Relaxed structures: amorphous SiO2/HfO2 with an oxide layer of 75% Li and 25% Mg

Each slab has the added oxide between SiO2 below and HfO2 above. Learned potentials melted, quenched and relaxed it. DFT then relaxed only its middle, for up to 12 steps.

A slab (Hf24Li6Mg2O101Si24), relaxed in r2SCAN:
157
Lattice="10.5 0 0 0 10.5 0 0 0 28" pbc="T T F"
O 0.076 7.246 5.355
O 2.615 6.814 5.531
O 3.907 4.44 5.936
O 7.717 6.801 5.884
O 5.443 2.107 6.022
O 1.752 9.341 5.997
O 6.523 4.466 6.073
Si 1.427 7.761 6.107
O 3.986 0.092 6.181
O 5.176 6.732 6.173
Si 9.23 7.217 6.284
Si 3.738 6.014 6.364
O 6.92 10.473 6.367
Si 5.208 3.607 6.499
O 9.103 8.836 6.47
Si 6.545 5.991 6.64
Si 5.449 0.635 6.701
Si 2.524 10.424 6.929
Si 8.323 10.082 7.138
O 1.488 1.186 7.154
O 9.348 0.839 7.34
O 9.539 5.99 7.328
O 10.342 3.313 7.369
O 1.266 7.563 7.723
Si 0.108 1.765 7.849
O 3.376 6.123 7.948
O 5.057 3.62 8.115
Si 10.142 4.735 8.149
O 5.37 0.556 8.32
O 6.45 5.825 8.291
O 2.964 9.984 8.447
O 7.96 9.428 8.564
Si 2.001 6.512 8.72
O 1.083 5.178 8.759
Si 5.653 4.68 9.178
Si 4.172 0.146 9.326
O 0.496 1.621 9.406
O 9.26 4.364 9.487
O 6.716 3.788 9.921
Si 8.015 10.287 10.005
O 7.196 1.217 10.141
O 4.656 5.324 10.237
O 2.436 6.762 10.247
O 4.766 9.288 10.229
O 3.642 1.164 10.388
O 9.415 0.235 10.672
Si 6.918 2.601 10.939
Li 3.153 8.359 10.928
Si 0.062 1.375 10.955
O 7.356 9.2 10.969
Si 9.366 4.111 11.093
Si 3.278 5.529 11.079
Li 3.642 2.68 11.386
O 10.488 2.966 11.416
O 2.566 4.175 11.368
Si 5.829 9.201 11.475
O 8.133 3.24 11.803
O 9.553 5.482 11.874
O 5.701 2.542 11.995
Li 2.742 0.41 12.085
O 0.785 0.794 12.282
O 3.66 6.376 12.384
O 2.607 9.104 12.404
O 5.67 10.483 12.41
O 5.795 7.96 12.475
Li 1.369 3.704 12.693
Si 5.231 1.375 13.068
O 3.695 1.62 13.269
O 0.474 7.814 13.496
Hf 9.782 6.249 13.677
Si 1.895 8.572 13.704
O 7.947 7.186 13.886
O 0.826 5.017 13.988
Si 3.805 6.394 13.973
Si 6.426 7.657 13.967
Hf 0.223 0.834 14.314
O 6.258 1.429 14.334
O 8.858 1.647 14.303
O 5.347 6.544 14.444
O 1.332 2.461 14.619
O 3.397 4.906 14.56
O 2.869 7.55 14.573
Mg 7.651 10.475 14.577
O 1.709 9.871 14.741
Hf 7.496 3.068 14.808
O 8.812 4.549 14.782
Li 3.277 1.898 15.02
O 6.264 8.997 14.956
O 9.417 9.729 15.006
O 5.718 3.829 15.363
Hf 1.452 4.14 15.635
Si 4.338 4.42 15.869
O 3.998 0.593 16.249
O 0.19 5.983 16.399
O 0.464 0.764 16.517
O 3.253 3.361 16.466
O 7.587 5.996 16.631
O 7.5 0.137 16.71
O 4.264 5.754 16.737
Hf 5.462 9.837 16.737
Hf 9.099 4.754 16.841
Hf 2.287 10.168 16.819
O 7.868 2.988 16.851
Hf 9.558 9.833 16.943
O 0.245 3.48 17.157
O 3.673 8.737 17.211
O 0.865 8.768 17.326
O 9.044 8.233 18.041
O 5.939 8.341 17.978
Hf 0.405 7.029 18.134
Hf 7.477 1.543 18.175
Hf 4.138 7.007 18.189
Hf 7.4 7.035 18.222
Mg 0.573 1.867 18.263
Li 3.885 1.703 18.384
O 5.704 0.711 18.505
O 2.21 0.7 18.568
O 9.258 0.746 18.605
O 2.226 6.277 18.614
O 9.253 5.724 18.683
O 5.765 5.89 18.792
O 0.488 1.882 20.33
O 3.979 1.882 20.33
O 7.485 1.877 20.327
O 0.492 7.129 20.311
O 3.975 7.13 20.312
O 7.485 7.124 20.309
O 0.487 4.6 20.523
O 3.987 4.601 20.523
O 7.486 4.595 20.514
O 0.489 9.854 20.513
O 3.985 9.854 20.513
O 7.487 9.85 20.506
Hf 2.237 0.473 20.81
Hf 5.737 0.468 20.805
Hf 9.238 0.467 20.806
Hf 2.236 5.717 20.801
Hf 5.737 5.712 20.797
Hf 9.237 5.711 20.797
Hf 0.486 3.13 21.917
Hf 3.986 3.131 21.916
Hf 7.487 3.128 21.913
Hf 0.489 8.377 21.897
Hf 3.985 8.379 21.898
Hf 7.487 8.376 21.892
O 2.236 1.835 22.292
O 5.737 1.832 22.283
O 9.236 1.83 22.285
O 2.237 4.28 22.336
O 5.74 4.277 22.335
O 9.233 4.275 22.334
O 2.235 7.085 22.276
O 5.735 7.083 22.263
O 9.238 7.08 22.265
O 2.237 9.527 22.329
O 5.739 9.523 22.324
O 9.235 9.521 22.322

A slab (Hf24Li6Mg2O101Si24), relaxed in r2SCAN:
157
Lattice="10.5 0 0 0 10.5 0 0 0 28" pbc="T T F"
O 3.533 9.895 5.446
O 1.272 0.677 5.534
O 3.287 2.171 5.501
O 3.229 7.18 5.795
O 9.991 2.781 5.888
Si 2.821 0.724 6.048
O 2.45 4.68 6.012
O 9.232 0.253 6.237
O 5.011 3.895 6.189
Si 0.002 1.269 6.295
O 7.404 2.807 6.345
Si 3.462 3.5 6.408
Si 3.416 8.642 6.476
Si 2.376 6.126 6.706
Si 8.826 3.444 6.816
O 8.62 5.064 6.915
O 0.836 6.633 6.868
Si 6.089 3.212 7.192
O 1.993 8.897 7.272
O 4.726 8.61 7.409
O 7.237 9.408 7.363
Si 8.752 9.887 7.537
O 6.768 6.92 7.609
O 3.221 0.674 7.655
O 9.786 8.64 7.71
Si 0.744 7.982 7.798
O 0.48 1.343 7.855
O 5.498 1.942 8.015
O 3.233 3.182 8.008
Si 7.53 5.58 8.031
Si 6.188 8.374 8.027
O 6.457 4.384 8.244
O 3.021 6.167 8.221
O 9.069 2.975 8.358
Si 3.953 1.817 8.556
O 8.807 0.345 8.856
Si 9.789 1.639 8.915
O 1.133 7.572 9.344
O 8.011 5.769 9.594
O 6.212 8.749 9.625
Si 2.348 6.513 9.684
O 3.893 1.243 10.025
O 6.676 0.858 10.421
O 10.18 1.772 10.437
O 1.658 5.331 10.551
O 3.581 7.029 10.612
Si 6.674 9.768 10.823
Li 9.393 0.18 10.882
Si 7.337 5.169 11.015
O 7.567 3.518 11.053
O 5.706 5.483 11.067
O 2.755 3.133 11.229
Si 3.854 1.986 11.438
Li 8.74 7.488 11.352
O 8.156 9.356 11.383
Si 6.871 2.094 11.509
Li 9.845 3.063 11.721
O 5.326 2.543 11.844
Si 4.46 6.257 11.751
Si 2.066 4.445 11.874
O 5.69 9.637 12.135
O 8.102 5.955 12.152
O 3.378 0.943 12.575
O 7.85 1.41 12.6
O 3.417 5.224 12.552
O 0.765 4.2 12.797
O 4.906 7.257 12.918
Si 5.595 8.617 13.449
Hf 8.218 10.101 13.545
O 10.04 9.5 13.684
O 7.169 8.386 13.817
Li 7.833 6.545 13.931
O 2.706 3.059 13.982
Si 3.417 1.585 14.056
O 0.319 1.559 14.254
O 4.838 2.077 14.624
O 5.972 4.995 14.65
O 4.871 9.312 14.698
Hf 0.735 3.326 14.835
Hf 4.146 4.327 14.815
O 2.069 8.318 15.03
Hf 0.816 10.179 15.042
O 2.668 0.621 15.084
O 7.615 0.401 15.256
O 2.332 5.504 15.33
Mg 5.714 0.559 15.537
O 7.579 3.184 15.472
O 8.274 5.858 15.677
Si 7.163 4.704 15.77
Si 1.601 6.95 15.823
O 0.026 6.915 15.994
O 9.952 0.154 16.398
O 1.829 2.858 16.448
O 9.914 3.281 16.409
O 4.688 6.896 16.442
Hf 8.455 1.767 16.599
O 4.258 3.727 16.642
Hf 3.714 8.688 16.581
O 4.514 0.03 16.939
O 1.884 9.963 17.151
Hf 2.899 1.337 17.259
O 6.636 4.845 17.34
O 2.28 7.216 17.29
Mg 3.156 5.357 17.358
Hf 9.129 6.717 17.475
O 6.732 1.807 17.636
O 7.4 7.57 17.787
Hf 5.548 3.334 18.244
Hf 0.479 3.409 18.217
Hf 5.668 6.826 18.193
Hf 0.191 10.354 18.28
O 1.689 4.835 18.413
Li 5.616 0.217 18.485
O 9.406 1.533 18.561
O 1.47 1.55 18.611
O 9.473 5.102 18.607
O 4.43 8.422 18.553
O 9.843 8.523 18.55
O 4.216 1.855 18.7
O 4.512 5.145 18.77
Li 1.559 6.638 18.995
O 5.537 3.342 20.339
O 5.538 6.844 20.335
O 5.537 10.345 20.338
O 0.29 3.337 20.355
O 0.29 6.839 20.355
O 0.288 10.335 20.352
O 3.012 3.342 20.537
O 8.264 3.345 20.543
O 3.009 6.842 20.532
O 8.266 6.847 20.544
O 3.01 10.339 20.533
O 8.262 10.348 20.545
Hf 4.129 1.591 20.82
Hf 9.38 1.595 20.839
Hf 4.128 5.094 20.819
Hf 9.381 5.095 20.839
Hf 4.128 8.592 20.817
Hf 9.38 8.598 20.838
Hf 1.549 3.339 21.934
Hf 6.79 3.346 21.926
Hf 1.548 6.84 21.934
Hf 6.79 6.847 21.924
Hf 1.548 10.338 21.932
Hf 6.789 10.347 21.927
O 0.257 1.589 22.308
O 5.499 1.598 22.295
O 0.253 5.087 22.312
O 5.497 5.099 22.293
O 0.253 8.595 22.311
O 5.497 8.596 22.291
O 2.699 1.588 22.351
O 7.94 1.598 22.361
O 2.696 5.093 22.351
O 7.937 5.097 22.356
O 2.697 8.587 22.352
O 7.937 8.598 22.357

A slab (Hf24Li6Mg2O101Si24), relaxed in r2SCAN:
157
Lattice="10.5 0 0 0 10.5 0 0 0 28" pbc="T T F"
O 6.418 1.572 5.451
O 6.151 4.342 5.477
O 4.098 6.416 5.452
O 1.29 6.825 5.496
O 8.534 3.008 5.624
O 9.166 7.465 5.596
O 7.341 9.453 5.758
O 0.769 2.7 6.023
Si 6.956 3.012 6.02
O 6.619 6.899 6.028
O 4.811 10.078 6.016
O 10.021 4.987 6.086
Si 5.498 5.743 6.084
Si 6.309 0.128 6.21
Si 10.364 6.546 6.226
Si 2.75 7.057 6.191
Si 7.791 7.989 6.311
Si 9.867 3.431 6.431
O 2.774 8.665 6.422
O 2.642 0.963 6.481
Si 3.431 10.082 6.845
Si 2.055 2.389 6.979
O 3.116 3.634 6.999
O 5.06 5.32 7.591
O 2.64 6.227 7.585
O 6.863 2.955 7.653
O 6.517 0.387 7.795
O 10.346 6.828 7.837
Si 3.524 4.917 7.944
O 8.091 8.083 7.918
O 9.66 3.035 8.006
Li 6.598 4.587 8.434
O 1.585 2.335 8.537
O 3.594 10.123 8.451
Si 6.589 1.735 8.681
Si 9.029 7.041 8.757
O 10.464 0.248 8.936
O 8.13 5.674 8.931
Si 0.041 1.945 8.991
O 5.121 1.724 9.41
O 3.4 4.582 9.476
O 7.819 1.54 9.64
Si 4.478 0.212 9.665
O 9.635 8.072 9.899
O 5.669 9.662 9.976
O 6.335 4.341 10.211
Si 10.326 9.565 10.154
O 10.041 2.256 10.521
Li 4.63 3.567 10.45
Si 7.13 5.68 10.461
O 6.293 7.086 10.549
O 1.311 9.241 10.778
O 3.444 0.318 10.891
Si 8.713 1.345 10.993
Li 2.53 5.042 10.975
Si 5.553 8.47 11.102
O 3.885 8.232 11.166
O 9.31 10.325 11.176
Si 2.78 9.429 11.475
O 8.06 5.509 11.757
O 7.748 1.659 12.203
Li 6.54 3.282 12.153
O 4.653 3.469 12.311
O 6.184 9.042 12.444
O 2.175 4.433 12.767
O 10.209 5.396 13.117
O 2.741 9.638 13.059
Si 8.608 5.471 13.291
Mg 6.924 0.231 13.354
Si 3.511 3.586 13.395
O 2.839 2.147 13.806
Si 1.164 5.212 13.846
Li 6.44 7.951 13.921
O 8.001 4.124 14.021
O 8.097 6.8 14.052
O 1.823 6.543 14.317
O 10.44 8.591 14.393
Hf 3.158 0.338 14.537
Li 1.031 2.313 14.552
O 3.913 4.392 14.749
O 5.112 0.352 14.751
O 7.316 1.653 14.891
O 1.081 0.544 15.02
O 7.591 9.498 14.954
O 0.836 4.146 15.063
Mg 3.31 7.296 15.127
O 5.246 7.561 15.239
Si 7.604 3.174 15.32
Si 0.827 9.495 15.386
Hf 8.857 7.985 15.497
O 2.421 9.096 15.743
O 6.325 3.765 16.099
Hf 6.526 0.174 16.205
O 8.86 3.166 16.396
Hf 4.506 4.226 16.623
O 9.247 6.152 16.578
O 10.259 9.309 16.661
O 3.485 2.503 16.765
Hf 10.491 4.479 16.848
O 3.805 6.223 16.849
Hf 5.584 7.541 17.141
O 7.553 8.076 17.192
O 5.06 9.609 17.212
O 7.286 1.323 17.663
O 0.614 2.853 17.9
O 1.142 5.636 17.854
O 6.393 5.864 17.972
O 1.772 0.346 18.176
Hf 8.77 2.356 18.372
Hf 8.264 6.333 18.38
Hf 3.423 9.669 18.449
Hf 2.534 2.326 18.468
Hf 2.754 6.31 18.564
O 1.848 8.236 18.553
Hf 0.228 9.473 18.573
O 3.65 4.299 18.721
O 9.113 4.428 18.789
O 4.335 7.803 18.946
O 9.692 0.731 19.017
O 9.554 7.856 19.036
O 4.073 0.956 19.051
O 2.931 2.597 20.622
O 8.181 2.597 20.625
O 2.931 6.099 20.622
O 8.181 6.098 20.624
O 2.932 9.597 20.621
O 8.181 9.595 20.623
O 0.208 2.594 20.824
O 5.46 2.596 20.82
O 0.209 6.094 20.822
O 5.46 6.096 20.819
O 0.209 9.595 20.821
O 5.459 9.597 20.818
Hf 4.348 0.847 21.106
Hf 9.598 0.842 21.109
Hf 4.348 4.347 21.105
Hf 9.597 4.344 21.11
Hf 4.347 7.846 21.104
Hf 9.597 7.844 21.109
Hf 1.684 2.594 22.209
Hf 6.933 2.595 22.209
Hf 1.684 6.093 22.209
Hf 6.934 6.095 22.209
Hf 1.685 9.593 22.208
Hf 6.933 9.595 22.208
O 0.539 0.843 22.634
O 2.981 0.846 22.578
O 5.788 0.847 22.631
O 8.23 0.845 22.581
O 0.539 4.344 22.637
O 2.98 4.346 22.577
O 5.788 4.347 22.632
O 8.229 4.347 22.583
O 0.541 7.844 22.634
O 2.981 7.846 22.58
O 5.789 7.847 22.631
O 8.23 7.846 22.584

A slab (Hf24Li6Mg2O101Si24), relaxed in r2SCAN:
157
Lattice="10.5 0 0 0 10.5 0 0 0 27" pbc="T T F"
O 2.559 4.74 5.032
O 4.433 6.752 5.046
O 5.259 4.156 5.102
O 10.474 4.151 5.369
Si 4.066 5.213 5.48
O 2.59 8.597 5.479
O 5.133 9.379 5.542
O 5.955 1.586 5.587
O 7.864 3.404 5.78
O 10.284 9.016 5.757
Si 4.122 8.143 5.885
Si 6.244 3.152 5.966
Si 1.242 4.993 5.984
O 0.971 6.608 6.015
O 7.634 10.082 6.043
Si 6.064 0.06 6.2
Si 1.165 8.214 6.186
Si 9.262 3.897 6.444
Si 8.955 9.348 6.682
O 3.843 5.244 7.079
O 9.126 5.378 7.086
O 8.441 7.936 7.256
O 5.896 3.523 7.512
O 1.379 4.453 7.535
O 4.256 7.725 7.483
O 5.434 0.229 7.7
O 9.848 2.943 7.659
O 1.408 8.662 7.719
O 6.817 6.023 7.86
Si 8.358 6.497 7.936
O 9.446 10.3 7.896
Si 3.867 6.323 8.273
Si 0.545 3.571 8.633
Si 6.134 4.733 8.573
O 2.595 6.789 9.144
Si 2.06 8.34 9.125
O 1.438 2.362 9.228
Si 5.926 0.1 9.262
O 7.401 0.834 9.318
O 4.861 5.492 9.285
O 3.147 9.532 9.278
Si 8.919 0.185 9.369
O 8.755 6.482 9.514
O 7.164 3.993 9.558
O 0.272 4.485 9.916
O 6.234 9.119 9.936
O 10.002 1.039 10.176
O 8.807 9.329 10.237
O 4.757 0.666 10.293
O 1.165 8.457 10.469
Si 0.887 1.73 10.608
Si 3.354 10.397 10.623
Si 7.46 9.01 11.049
O 2.113 0.817 11.084
Si 7.114 3.713 11.14
Si 8.61 6.287 11.129
O 5.6 3.298 11.457
O 2.901 3.824 11.457
O 8.197 2.611 11.596
O 7.652 7.526 11.649
Hf 1.208 5.006 11.692
O 7.598 5.135 11.749
O 3.299 9.266 11.841
O 0.37 2.676 11.901
O 10.022 6.148 11.859
Si 1.872 8.334 11.943
O 2.38 6.773 12.083
Si 4.209 3.394 12.296
O 7.15 9.976 12.288
Si 9.393 2.452 12.686
Li 5.071 9.182 12.7
O 4.057 1.898 13.06
O 0.868 8.823 13.079
Li 6.669 6.835 13.343
O 9.358 1.008 13.396
O 4.456 4.483 13.453
O 4.838 7.553 13.627
O 1.447 4.919 13.697
O 9.236 3.621 13.82
Hf 3.502 6.17 13.887
O 6.558 2.111 14.026
Si 5.11 1.418 14.231
Hf 7.753 10.392 14.208
O 5.518 10.332 14.33
O 7.392 8.353 14.555
O 2.137 7.363 14.912
Li 2.486 1.907 15.015
Hf 0.417 8.515 15.015
O 6.906 5.528 15.059
Hf 7.602 3.519 15.228
Hf 0.217 4.714 15.327
O 9.768 6.842 15.35
Mg 5.318 8.57 15.267
O 9.374 9.792 15.406
O 4.364 1.723 15.626
O 0.85 2.78 15.571
O 1.448 10.488 15.608
O 8.284 1.571 15.806
O 4.094 5.936 15.829
Hf 10.237 1.183 15.949
Hf 7.783 6.947 16.059
O 9.014 4.352 16.378
O 6.389 3.445 16.858
O 1.312 5.299 16.862
Hf 2.473 6.94 16.854
O 6.398 8.228 16.866
O 0.949 8.31 17.11
O 3.562 8.798 17.066
Hf 5.181 5.093 17.354
Hf 5.104 1.928 17.518
Hf 1.963 10.05 17.529
O 3.967 3.57 17.755
Li 8.332 10.477 17.834
O 0.121 0.737 17.867
O 7.008 5.935 17.944
Li 2.12 3.92 18.005
Li 8.129 4.303 18.005
O 3.466 0.819 18.103
O 6.719 0.888 18.114
O 3.783 6.332 18.221
Mg 5.155 8.639 18.231
O 1.754 4.749 19.714
O 5.255 4.749 19.715
O 8.757 4.749 19.713
O 1.756 9.998 19.716
O 5.254 9.999 19.716
O 8.757 9.998 19.716
O 1.755 2.024 19.908
O 5.255 2.024 19.91
O 8.753 2.024 19.908
O 1.754 7.276 19.906
O 5.255 7.275 19.909
O 8.755 7.275 19.908
Hf 0.003 0.909 20.198
Hf 3.505 0.909 20.199
Hf 7.004 0.91 20.199
Hf 0.004 6.159 20.196
Hf 3.504 6.16 20.197
Hf 7.004 6.16 20.197
Hf 1.755 3.495 21.297
Hf 5.255 3.496 21.298
Hf 8.755 3.496 21.297
Hf 1.755 8.745 21.298
Hf 5.256 8.746 21.299
Hf 8.756 8.745 21.299
O 0.004 2.348 21.72
O 3.505 2.348 21.724
O 7.004 2.347 21.726
O 0.004 4.79 21.671
O 3.504 4.789 21.671
O 7.007 4.789 21.67
O 0.005 7.597 21.722
O 3.504 7.597 21.723
O 7.005 7.597 21.725
O 0.006 10.04 21.673
O 3.505 10.039 21.674
O 7.005 10.038 21.673

A slab (Hf24Li6Mg2O101Si24), relaxed in r2SCAN:
157
Lattice="10.5 0 0 0 10.5 0 0 0 28" pbc="T T F"
O 8.712 0.802 5.489
O 0.924 1.578 5.604
O 3.072 6.178 5.645
O 3.571 0.845 5.656
O 9.361 3.34 5.731
O 2.744 3.464 5.745
O 8.337 8.736 5.931
O 6.132 10.405 5.887
Si 9.87 1.815 6.069
O 0.664 5.128 6.053
O 8.807 6.131 6.141
O 4.128 8.732 6.115
Si 2.43 1.911 6.173
Si 7.721 10.218 6.233
Si 2.249 4.91 6.293
Si 4.583 10.281 6.414
Si 9.651 4.77 6.475
Si 3.612 7.319 6.701
Si 8.448 7.494 6.971
O 4.711 6.505 7.58
O 9.931 1.533 7.673
O 7.008 7.413 7.665
O 2.352 7.602 7.711
O 2.51 1.845 7.8
O 7.852 10.403 7.845
O 2.392 4.998 7.918
O 4.439 0.126 8.017
O 9.295 4.494 8.048
O 9.434 7.773 8.249
O 7.606 2.42 8.341
O 6.715 4.896 8.429
Si 6.062 6.389 8.44
Si 8.604 1.15 8.526
Si 2.115 6.365 8.75
Si 3.667 1.329 8.819
Si 7.96 3.932 8.8
O 4.771 2.489 9.195
O 0.689 6.575 9.463
Si 10.381 7.971 9.52
O 0.927 9.249 9.659
O 2.965 0.489 10.036
O 3.11 6.498 10.037
O 8.601 0.764 10.062
O 6.091 6.716 10.052
O 8.305 4.155 10.378
O 0.503 1.192 10.645
Si 1.545 10.455 10.568
Si 4.525 2.989 10.752
O 0.413 4.108 10.841
O 9.447 8.11 10.804
O 2.902 3.065 10.861
O 5.172 4.431 10.888
Si 9.531 1.084 11.32
Si 5.8 5.817 11.418
Si 9.444 3.993 11.531
Si 1.755 3.809 11.728
Si 3.069 6.534 11.67
O 5.135 1.963 11.825
Li 5.813 8.784 12.012
O 9.133 2.441 12.059
O 4.619 6.746 12.109
O 2.451 5.172 12.232
O 1.653 10.117 12.186
Si 9.173 8.754 12.258
O 9.339 10.378 12.341
O 2.27 7.723 12.361
O 6.837 5.52 12.588
O 7.663 8.412 12.599
O 1.27 2.924 12.965
O 9.364 4.718 12.958
O 5.367 10.086 13.139
O 10.38 8.276 13.245
Si 1.433 8.785 13.223
Si 5.13 1.162 13.275
Li 7.461 3.679 13.448
Mg 1.849 1.135 13.681
Mg 7.513 6.86 13.783
O 3.72 1.417 14.05
O 6.347 1.817 14.149
Li 7.055 9.695 14.123
Hf 10.371 3.613 14.538
O 1.946 9.377 14.608
Li 3.867 9.95 14.828
O 1.134 5.032 14.93
O 0.609 1.786 15.012
O 8.379 3.309 15.175
O 7.312 8.074 15.187
Li 3.938 2.739 15.432
Hf 7.04 2.152 16.063
O 4.919 10.028 16.39
O 7.518 0.186 16.499
O 5.527 3.407 16.54
O 2.487 7.191 16.589
O 0.051 3.656 16.737
O 10.444 7.155 16.675
Hf 1.276 5.564 16.819
O 5.372 7.018 16.778
Hf 6.436 8.745 16.778
O 10.351 10.432 16.771
Hf 1.089 1.723 16.934
O 2.789 2.806 16.958
O 2.373 0.188 17.093
Hf 1.336 8.851 17.082
Li 6.346 5.413 17.181
O 8.14 5.38 17.813
O 8.057 2.158 17.905
O 2.864 5.177 18.043
Hf 8.937 0.12 18.074
Hf 3.948 6.964 18.139
O 8.033 8.709 18.105
Hf 4.241 3.572 18.16
Hf 9.217 7.074 18.243
Hf 4.062 10.371 18.188
Hf 9.218 3.75 18.253
O 2.8 8.713 18.493
O 4.966 1.694 18.667
O 0.003 1.806 18.672
O 5.282 5.253 18.726
O 0.09 5.388 18.683
O 0.061 8.747 18.711
O 5.34 8.821 18.699
O 4.077 0.039 20.333
O 9.33 0.034 20.331
O 4.078 3.527 20.324
O 9.332 3.545 20.323
O 4.083 7.016 20.33
O 9.335 7.045 20.322
O 1.356 0.035 20.538
O 6.602 0.037 20.527
O 1.355 3.538 20.525
O 6.607 3.536 20.511
O 1.362 7.039 20.522
O 6.608 7.032 20.513
Hf 0.243 1.788 20.816
Hf 5.486 1.788 20.813
Hf 0.243 5.291 20.809
Hf 5.487 5.282 20.808
Hf 0.243 8.786 20.82
Hf 5.494 8.782 20.811
Hf 2.827 0.034 21.921
Hf 8.074 0.038 21.912
Hf 2.827 3.534 21.912
Hf 8.071 3.54 21.904
Hf 2.826 7.03 21.914
Hf 8.076 7.036 21.904
O 1.676 1.788 22.346
O 4.117 1.787 22.29
O 6.924 1.793 22.337
O 9.363 1.794 22.278
O 1.673 5.288 22.342
O 4.116 5.274 22.284
O 6.922 5.287 22.333
O 9.363 5.295 22.274
O 4.118 8.778 22.278
O 6.927 8.784 22.335
O 9.366 8.787 22.287
O 1.678 8.78 22.351

A slab (Hf24Li6Mg2O101Si24), relaxed in r2SCAN:
157
Lattice="10.5 0 0 0 10.5 0 0 0 28" pbc="T T F"
O 4.519 5.859 5.336
O 4.384 8.617 5.438
O 6.736 7.377 5.475
O 4.951 3.143 5.671
O 8.844 5.83 5.814
O 5.227 0.574 5.873
Si 5.155 7.275 5.859
O 8.979 3.137 6.012
O 2.621 10.382 6.125
O 0.638 4.596 6.27
Si 4.517 4.554 6.327
Si 4.161 9.939 6.344
Si 8.043 7.101 6.41
O 8.569 0.456 6.519
Si 9.541 4.578 6.529
O 9.036 8.365 6.472
O 1.422 2.11 6.58
Si 5.426 1.963 6.688
Si 8.461 1.982 7.034
O 3.075 4.313 7.021
Si 1.624 3.633 7.134
Si 1.598 0.597 7.161
O 6.899 2.22 7.253
Si 9.264 9.726 7.308
O 5.689 4.797 7.434
O 0.322 10.137 7.353
O 5.017 7.252 7.486
O 7.51 6.721 7.908
O 4.508 1.939 8.042
O 4.37 9.854 7.984
O 9.303 4.631 8.163
Si 6.006 6.187 8.206
O 9.339 2.092 8.415
O 2.257 0.732 8.639
O 1.1 3.578 8.687
Si 3.866 0.668 8.825
O 8.564 9.489 8.776
Si 10.008 3.449 9.048
O 5.728 6.228 9.794
Si 8.626 8.483 10.125
O 9.153 6.87 10.153
O 4.305 0.513 10.334
O 9.679 4.053 10.531
O 7.057 8.424 10.496
Si 5.869 7.42 10.924
O 4.519 8.354 10.95
Si 9.713 5.662 11.084
O 9.466 9.169 11.299
O 0.773 5.951 11.467
Si 4.282 9.862 11.479
O 2.881 9.941 12.263
O 2.805 2.058 12.42
O 6.148 6.78 12.355
O 5.482 10.345 12.426
O 2.941 4.776 12.477
O 8.897 5.531 12.526
O 8.082 0.743 12.569
Li 9.874 2.154 12.671
O 5.17 3.593 12.675
Si 1.432 5.316 12.816
O 0.598 0.605 12.892
Li 6.851 2.814 12.916
Si 3.623 3.327 13
Si 2.212 0.675 13.095
O 0.425 4.047 13.214
Mg 4.982 5.534 13.155
Hf 9.532 9.819 13.173
Si 6.771 0.133 13.311
Li 7.681 7.355 13.529
Si 9.417 4.517 13.745
O 8.53 3.188 13.805
O 9.736 8.062 14.004
O 1.474 6.293 14.082
O 7.279 9.275 14.055
O 6.413 1.129 14.54
O 2.677 0.579 14.638
O 3.401 3.397 14.604
O 4.588 6.085 14.927
O 9.477 0.401 15.145
O 9.555 5.271 15.156
Mg 8.194 1.986 15.363
Li 2.824 5.785 15.411
Hf 0.134 7.052 15.535
O 7.012 5.693 15.926
Hf 3.614 1.976 15.951
Li 2.245 9.751 15.952
Hf 6.498 9.937 16.118
Si 5.566 6.375 16.152
O 0.503 9.034 16.214
Si 9.643 9.899 16.406
O 4.672 0.325 16.546
O 5.572 8.023 16.463
O 8.337 8.886 16.514
O 1.76 6.687 16.684
O 7.513 0.937 16.87
O 1.982 2.131 16.949
O 8.87 3.004 16.983
Hf 8.423 4.939 17.204
O 9.326 6.753 17.236
O 4.902 2.849 17.323
O 4.962 5.96 17.625
O 9.591 10.285 18.037
O 0.423 4.623 18.261
O 6.367 9.728 18.277
Hf 8.578 1.614 18.464
O 7.047 4.574 18.525
Hf 8.749 8.215 18.53
Hf 5.038 0.821 18.613
Hf 1.633 6.196 18.607
Hf 5.077 8.081 18.563
Hf 1.619 3.042 18.652
Hf 5.081 4.226 18.757
O 2.998 4.596 18.758
O 3.849 9.704 18.784
O 10.419 2.094 19.237
O 3.312 7.272 19.232
O 7.01 7.44 19.161
O 0.044 7.559 19.228
O 6.748 1.928 19.259
O 3.473 2.045 19.288
Li 2.103 9.726 19.523
O 1.662 5.89 20.826
O 5.155 5.885 20.83
O 8.654 5.887 20.827
O 1.665 0.634 20.851
O 5.158 0.632 20.852
O 8.652 0.632 20.853
O 1.662 3.16 21.036
O 5.157 3.158 21.046
O 8.658 3.157 21.041
O 1.664 8.417 21.024
O 5.167 8.415 21.027
O 8.662 8.415 21.025
Hf 3.409 2.042 21.338
Hf 6.907 2.044 21.339
Hf 10.41 2.046 21.333
Hf 3.414 7.298 21.306
Hf 6.912 7.297 21.308
Hf 10.413 7.3 21.304
Hf 1.661 4.638 22.415
Hf 5.158 4.638 22.422
Hf 8.659 4.638 22.417
Hf 1.665 9.876 22.428
Hf 5.165 9.876 22.431
Hf 8.662 9.876 22.43
O 3.411 0.67 22.812
O 6.907 0.672 22.814
O 10.411 0.671 22.803
O 3.407 5.93 22.783
O 6.907 5.931 22.785
O 10.409 5.93 22.776
O 3.415 8.726 22.842
O 6.916 8.727 22.847
O 10.414 8.728 22.842
O 3.406 3.488 22.858
O 6.91 3.491 22.857
O 10.412 3.491 22.851
